Relaxed structures from a DFT study of these cases:
- (cyclopentadienyl)tris(dimethylamido)hafnium adsorbed on a full inhibitor layer of butanethiol (bound by BuSH → C4H9* + S* + ½ H2; 2.7 per nm²), less one molecule per cell, on bare W(110)
- the reaction [S]* + HfCp(NMe2)3 → NMe2* + [S]Hf(C5H5)(NMe2)2* (HfCp(NMe2)3 = (cyclopentadienyl)tris(dimethylamido)hafnium) at a full inhibitor layer of butanethiol (bound by BuSH → C4H9* + S* + ½ H2; 2.7 per nm²) on bare W(110)
- the reaction HfCp(NMe2)3 → Hf(C5H5)(NMe2)2* + NMe2* (HfCp(NMe2)3 = (cyclopentadienyl)tris(dimethylamido)hafnium) at a full inhibitor layer of butanethiol (bound by BuSH → C4H9* + S* + ½ H2; 2.7 per nm²) on bare W(110)
- the reaction HfCp(NMe2)3 → C11H22HfN3* + H* (by C-H scission; HfCp(NMe2)3 = (cyclopentadienyl)tris(dimethylamido)hafnium) at a full inhibitor layer of butanethiol (bound by BuSH → C4H9* + S* + ½ H2; 2.7 per nm²), less one molecule per cell, on bare W(110)
- (cyclopentadienyl)tris(dimethylamido)hafnium adsorbed on a full inhibitor layer of butanethiol (bound by BuSH → C4H9* + S* + ½ H2; 2.7 per nm²) on bare W(110)
- the reaction HfCp(NMe2)3 → C11H22HfN3* + H* (by C-H scission; HfCp(NMe2)3 = (cyclopentadienyl)tris(dimethylamido)hafnium) at a full inhibitor layer of butanethiol (bound by BuSH → C4H9* + S* + ½ H2; 2.7 per nm²) on bare W(110)

They can include metastable forms and reference structures, such as a clean host or a free molecule. Learned potentials proposed many of the starting structures, and made any amorphous part.

A slab (C23H50HfN3S3W84), relaxed in r2SCAN+rVV10 with the first 42 atoms held:
164
Lattice="12.9382 0 0 -5.9863 11.47 0 0 0 27.5" pbc="T T F"
W 3.862 0.273 6
W 11.586 0.819 6
W 6.373 1.365 6
W 1.159 1.912 6
W 8.883 2.458 6
W 3.669 3.004 6
W -1.545 3.55 6
W 6.179 4.096 6
W 0.965 4.643 6
W 8.69 5.189 6
W 3.476 5.735 6
W -1.738 6.281 6
W 5.986 6.827 6
W 0.772 7.374 6
W 8.497 7.92 6
W 3.283 8.466 6
W -1.931 9.012 6
W 5.793 9.558 6
W 0.579 10.104 6
W -4.635 10.651 6
W 3.09 11.197 6
W 0 0 8.235
W 7.724 0.546 8.235
W 2.51 1.092 8.235
W 10.235 1.639 8.235
W 5.021 2.185 8.235
W -0.193 2.731 8.235
W 7.531 3.277 8.235
W 2.317 3.823 8.235
W 10.042 4.37 8.235
W 4.828 4.916 8.235
W -0.386 5.462 8.235
W 7.338 6.008 8.235
W 2.124 6.554 8.235
W -3.09 7.101 8.235
W 4.635 7.647 8.235
W -0.579 8.193 8.235
W 7.145 8.739 8.235
W 1.931 9.285 8.235
W -3.283 9.832 8.235
W 4.441 10.378 8.235
W -0.772 10.924 8.235
W 3.88 0.251 10.439
W -1.541 3.548 10.408
W 5.961 6.825 10.429
W 11.599 0.817 10.486
W 6.396 1.388 10.49
W 1.17 1.903 10.46
W 8.893 2.448 10.477
W 3.673 3.01 10.487
W 6.172 4.097 10.506
W 0.976 4.638 10.474
W 8.67 5.184 10.485
W 3.464 5.743 10.485
W -1.747 6.278 10.503
W 0.773 7.372 10.492
W 8.491 7.925 10.476
W 3.277 8.469 10.465
W -1.949 8.988 10.487
W 5.804 9.567 10.461
W 0.584 10.115 10.451
W -4.631 10.656 10.49
W 3.093 11.2 10.481
W 2.583 1.079 12.615
W -0.249 2.778 12.602
W 2.309 3.827 12.643
W 10.068 4.283 12.59
W 7.286 6.094 12.607
W 4.626 7.692 12.632
W 7.122 8.727 12.621
W 1.912 9.231 12.637
W 4.484 10.433 12.617
W -0.743 10.905 12.574
W 0.059 0.021 12.712
W 7.758 0.513 12.708
W 10.271 1.643 12.693
W 4.989 2.132 12.652
W 4.82 4.886 12.709
W -0.421 5.464 12.673
W 2.137 6.54 12.724
W -3.13 7.045 12.735
W -0.569 8.244 12.659
W -3.304 9.821 12.728
W 7.461 3.334 12.848
H 7.77 1.904 13.962
S 1.267 2.12 14.34
S 8.666 5.137 14.334
C 2.949 7.909 14.346
C 9.567 0.253 14.396
C 5.915 3.396 14.435
S -1.36 6.893 14.442
C -4.988 9.852 14.432
H 4.046 8.058 14.623
H 2.501 8.926 14.611
H -2.713 9.93 14.632
H 8.493 0.054 14.681
H 10.557 2.248 14.679
H 1.736 6.075 14.749
H 4.097 10.757 14.686
H 7.266 9.017 14.757
H -5.524 10.774 14.777
H 5.736 1.224 15.023
C 5.28 2.203 15.026
C 5.132 4.514 15.037
H 5.49 5.541 15.094
C -3.69 9.721 15.223
C 10.105 1.38 15.276
C 2.352 6.88 15.291
H -3.562 8.685 15.548
H 12 0.485 15.664
H 3.166 6.309 15.735
H 9.271 1.871 15.791
C 4.198 2.583 15.875
C 4.103 3.962 15.891
H 0.658 8.048 15.891
H 2.221 0.224 16.05
H 6.951 0.281 16.189
C 11.199 0.955 16.244
H -1.403 10.859 16.286
H 3.557 1.894 16.404
H -0.855 2.926 16.386
H 7.623 6.955 16.377
C 1.443 7.454 16.369
C -3.554 10.68 16.402
H 3.382 4.525 16.462
H 0.266 5.657 16.637
H 10.799 0.182 16.911
H 9.623 5.548 16.887
C 11.76 2.118 17.048
Hf 6.264 3.539 17.041
H 2.04 8.144 16.978
C -2.168 10.605 17.026
H -4.328 10.431 17.137
H 8.388 0.091 17.199
C 7.345 0.446 17.192
C 0.835 6.367 17.243
C 7.18 6.429 17.239
H 6.09 6.505 17.155
N 7.607 5.046 17.295
H -1.951 9.595 17.384
H 9.36 3.918 17.509
H -0.315 1.807 17.64
N 7.262 1.833 17.584
C 9.021 4.951 17.587
H 11.012 2.523 17.733
H 1.61 5.811 17.779
H -2.063 11.293 17.868
H 0.801 11.265 17.884
H 0.154 6.789 17.985
H 7.472 6.975 18.149
H 3.435 2.889 18.325
H 9.242 5.313 18.605
N 5.189 3.999 18.738
H 8.903 1.705 18.917
C 7.84 1.991 18.913
C 3.888 3.481 19.119
H 7.784 3.027 19.259
H 3.19 4.295 19.372
H 6.695 5.188 19.606
H 7.324 1.365 19.656
C 5.718 4.773 19.848
H 3.958 2.838 20.009
H 5.045 5.604 20.109
H 5.824 4.155 20.754

A slab (C12H27S3W84), relaxed in r2SCAN+rVV10 with the first 42 atoms held:
126
Lattice="12.9382 0 0 -5.9863 11.47 0 0 0 25" pbc="T T F"
W 3.862 0.273 6
W 11.586 0.819 6
W 6.373 1.365 6
W 1.159 1.912 6
W 8.883 2.458 6
W 3.669 3.004 6
W -1.545 3.55 6
W 6.179 4.096 6
W 0.965 4.643 6
W 8.69 5.189 6
W 3.476 5.735 6
W -1.738 6.281 6
W 5.986 6.827 6
W 0.772 7.374 6
W 8.497 7.92 6
W 3.283 8.466 6
W -1.931 9.012 6
W 5.793 9.558 6
W 0.579 10.104 6
W -4.635 10.651 6
W 3.09 11.197 6
W 0 0 8.235
W 7.724 0.546 8.235
W 2.51 1.092 8.235
W 10.235 1.639 8.235
W 5.021 2.185 8.235
W -0.193 2.731 8.235
W 7.531 3.277 8.235
W 2.317 3.823 8.235
W 10.042 4.37 8.235
W 4.828 4.916 8.235
W -0.386 5.462 8.235
W 7.338 6.008 8.235
W 2.124 6.554 8.235
W -3.09 7.101 8.235
W 4.635 7.647 8.235
W -0.579 8.193 8.235
W 7.145 8.739 8.235
W 1.931 9.285 8.235
W -3.283 9.832 8.235
W 4.441 10.378 8.235
W -0.772 10.924 8.235
W -1.543 3.542 10.42
W 5.974 6.841 10.431
W 3.875 0.246 10.454
W 11.591 0.821 10.483
W 6.377 1.374 10.466
W 1.168 1.904 10.477
W 8.876 2.455 10.487
W 3.672 2.993 10.475
W 6.18 4.106 10.483
W 0.972 4.634 10.471
W 8.681 5.201 10.481
W 3.473 5.735 10.483
W -1.746 6.278 10.5
W 0.775 7.366 10.492
W 8.488 7.926 10.481
W 3.275 8.466 10.475
W -1.945 8.99 10.487
W 5.798 9.566 10.47
W 0.58 10.113 10.463
W -4.634 10.659 10.491
W 3.095 11.203 10.482
W 2.598 1.083 12.638
W 5.063 2.193 12.621
W -0.234 2.765 12.618
W 10.062 4.295 12.611
W 4.814 4.885 12.614
W 4.628 7.676 12.646
W 7.121 8.719 12.632
W 4.46 10.433 12.634
W -0.749 10.928 12.594
W 0.041 0 12.698
W 7.76 0.528 12.673
W 10.245 1.634 12.717
W 7.513 3.286 12.684
W 2.351 3.825 12.654
W -0.423 5.456 12.662
W 7.273 6.058 12.651
W 2.134 6.532 12.725
W -3.134 7.071 12.718
W -0.571 8.244 12.659
W 1.915 9.222 12.651
W -3.304 9.824 12.738
C 9.45 0.358 14.414
S 1.361 2.26 14.358
S 8.521 4.893 14.367
S -1.396 6.877 14.428
C 2.962 7.817 14.391
C -4.976 9.9 14.427
H 10.567 2.296 14.625
H -2.686 9.913 14.603
H 8.364 0.21 14.697
H 1.714 5.971 14.658
H 4.053 7.949 14.671
H 2.503 8.811 14.686
H 3.943 10.848 14.714
H 7.285 9.062 14.757
H -5.512 10.825 14.772
C -3.671 9.77 15.211
C 10.034 1.487 15.254
C 2.367 6.718 15.258
H 3.167 6.075 15.632
H -3.572 8.745 15.578
H 9.22 2.066 15.697
H 11.869 0.529 15.781
H 2.382 0.317 15.942
H 0.691 7.851 15.967
H -1.31 10.853 16.213
C 11.071 1.081 16.289
H -0.836 2.982 16.301
C -3.468 10.778 16.338
C 1.462 7.197 16.385
H 0.227 5.422 16.464
H 10.605 0.388 16.998
C 11.646 2.29 17.013
C -2.085 10.642 16.958
C 0.828 6.037 17.139
H 2.069 7.808 17.062
H -4.25 10.615 17.087
H -1.917 9.631 17.336
H 10.866 2.831 17.553
H 1.59 5.396 17.588
H -0.523 1.997 17.73
H -1.951 11.342 17.784
H 0.172 6.394 17.934
